Relaxed structures: P63/mmc LaSeF(10-14) on P4/nmm BaHCl(101)

1 cell of LaSeF(10-14) on 2 of BaHCl(101), with [1-210] along [010]; the film is strained by +3.9% and +0.7% in the plane and −1.7% along its normal. The learned potential PET-MAD placed the film on the substrate, for up to three pairs of terminations. DFT then relaxed up to 6 Å on each side of the interface, with the rest of the substrate held and the rest of the film rigid, and the same atoms of each slab alone.

The interface (20 Ba, 20 Cl, 22 F, 20 H, 22 La and 22 Se atoms), relaxed in r2SCAN+rVV10:
126
Lattice="4.369 0 0 0 16.8227 0 0 0 51.84" pbc="T T F"
Cl 2.192 3.293 6.549
Cl 2.192 11.704 6.549
H 2.188 6.681 6.967
H 2.188 15.092 6.967
Ba 0.006 5.269 7.679
Ba 0.006 13.68 7.679
Ba 2.187 0.634 8.14
Ba 2.187 9.046 8.14
H 0.001 7.768 8.773
H 0.001 16.179 8.773
Cl 0.001 2.578 9.513
Cl 0.001 10.99 9.513
Cl 2.186 5.636 10.135
Cl 2.186 14.048 10.135
H 2.185 0.454 10.751
H 2.185 8.865 10.751
Ba 0.002 7.594 11.509
Ba 0.002 16.005 11.509
Ba 2.185 2.882 11.837
Ba 2.185 11.294 11.837
H 0 1.603 12.615
H 0 10.014 12.615
Cl 0 4.868 13.187
Cl 0 13.279 13.187
Cl 2.185 7.885 13.91
Cl 2.185 16.296 13.91
H 2.185 2.738 14.482
H 2.185 11.149 14.482
Ba 0 1.459 15.259
Ba 0 9.87 15.259
Ba 2.185 5.152 15.571
Ba 2.185 13.563 15.571
H 0 3.873 16.348
H 0 12.284 16.348
Cl 0 7.137 16.92
Cl 0 15.549 16.92
Cl 2.185 1.743 17.643
Cl 2.185 10.154 17.643
H 2.185 5.007 18.215
H 2.185 13.419 18.215
Ba 0 3.728 18.993
Ba 0 12.139 18.993
Ba 2.188 15.748 19.283
Ba 2.185 7.386 19.361
H 0.001 6.173 20.122
H 0.003 14.542 20.143
Cl 0.006 0.927 20.445
Cl 0 9.436 20.643
Cl 2.186 4.177 21.258
Cl 2.187 12.475 21.442
H 2.191 15.638 22.043
H 2.185 7.256 22.113
Ba 2.195 1.387 22.619
Ba 0.001 6.071 22.898
Ba 0.006 14.438 22.878
Ba 2.183 9.672 23.072
H 4.367 8.506 23.6
H 0.016 0.139 23.709
Cl 0.008 3.144 23.913
Cl 4.367 11.614 24.348
F 2.208 1.138 25.109
La 0.025 0.992 26.019
Se 0.051 6.266 26.304
Se 0.042 14.854 26.333
F 0.039 3.206 26.855
La 0.041 11.8 27.205
F 2.225 12.826 27.361
La 2.232 4.476 27.488
Se 2.227 9.751 27.951
Se 2.22 1.242 28.211
La 2.224 14.991 28.646
F 2.232 6.553 28.663
La 0.047 7.573 29.077
F 0.04 16.028 29.259
Se 0.044 4.443 29.834
Se 0.042 12.911 29.891
F 0.043 9.72 30.333
La 0.041 1.322 30.495
La 2.228 10.703 31.02
F 2.226 2.386 31.06
Se 2.228 7.635 31.602
Se 2.226 16.044 31.601
La 2.225 4.511 32.192
F 2.227 12.89 32.176
F 0.04 5.569 32.778
La 0.045 13.951 32.762
Se 0.042 2.417 33.356
Se 0.043 10.83 33.357
La 0.04 7.706 33.947
F 0.042 16.085 33.931
La 2.229 0.324 34.517
F 2.224 8.764 34.533
Se 2.226 5.612 35.111
Se 2.228 14.025 35.111
F 2.227 2.457 35.686
La 2.225 10.901 35.702
La 0.045 3.519 36.271
F 0.04 11.959 36.288
Se 0.043 0.397 36.866
Se 0.042 8.807 36.866
F 0.042 5.652 37.441
La 0.04 14.096 37.456
La 2.229 6.714 38.026
F 2.224 15.154 38.042
Se 2.228 3.592 38.621
Se 2.226 12.002 38.62
La 2.225 0.468 39.211
F 2.227 8.847 39.196
F 0.04 1.446 39.839
La 0.046 9.85 39.76
Se 0.043 6.816 40.427
Se 0.034 15.095 40.355
F 0.042 11.948 40.938
La 0.048 3.661 41.053
F 2.233 4.657 41.45
La 2.228 12.97 41.63
Se 2.221 1.407 42.196
Se 2.223 9.915 42.163
La 2.232 6.57 42.875
F 2.223 15.216 42.891
La 0.038 16.241 42.94
Se 0.048 4.779 43.745
Se 0.038 13.155 43.835
F 0.029 7.96 43.872
La 0.035 10.207 44.337
F 2.222 10.06 45.336

The strained slab of P63/mmc LaSeF(10-14) alone (22 F, 22 La and 22 Se atoms), relaxed in r2SCAN+rVV10:
66
Lattice="4.369 0 0 0 16.8227 0 0 0 33.6" pbc="T T F"
F 2.224 1.133 6.565
La 0.04 0.984 7.569
F 0.024 3.221 8.04
Se 0.057 6.362 8.128
Se 0.045 14.89 8.081
La 0.046 11.856 8.965
F 2.231 12.859 9.017
La 2.244 4.606 9.084
Se 2.232 9.827 9.684
Se 2.225 1.312 9.759
La 2.229 15.067 10.309
F 2.239 6.577 10.432
La 0.053 7.579 10.814
F 0.044 16.106 10.958
Se 0.05 4.415 11.485
Se 0.047 12.947 11.571
F 0.048 9.762 12.049
La 0.046 1.375 12.154
F 2.231 2.393 12.724
La 2.232 10.718 12.723
Se 2.232 7.656 13.289
Se 2.231 16.065 13.288
La 2.229 4.532 13.879
F 2.231 12.911 13.863
La 0.049 13.973 14.449
F 0.044 5.59 14.465
Se 0.046 2.438 15.043
Se 0.048 10.851 15.043
La 0.045 7.727 15.634
F 0.047 16.106 15.618
La 2.234 0.345 16.203
F 2.229 8.785 16.22
Se 2.231 5.633 16.798
Se 2.232 14.046 16.798
F 2.231 2.478 17.373
La 2.229 10.922 17.389
La 0.049 3.54 17.958
F 0.044 11.98 17.974
Se 0.048 0.418 18.553
Se 0.046 8.828 18.553
F 0.047 5.673 19.128
La 0.045 14.117 19.143
La 2.234 6.735 19.713
F 2.229 15.175 19.729
Se 2.232 3.613 20.308
Se 2.231 12.023 20.307
La 2.229 0.489 20.898
F 2.231 8.868 20.882
La 0.051 9.871 21.446
F 0.044 1.468 21.526
Se 0.038 15.116 22.041
Se 0.048 6.837 22.114
F 0.046 11.969 22.625
La 0.052 3.682 22.739
F 2.237 4.678 23.137
La 2.233 12.991 23.317
Se 2.227 9.936 23.849
Se 2.226 1.428 23.883
La 2.236 6.591 24.562
F 2.227 15.237 24.577
La 0.043 16.262 24.627
Se 0.053 4.8 25.432
Se 0.042 13.176 25.521
F 0.033 7.981 25.558
La 0.04 10.228 26.024
F 2.227 10.081 27.023
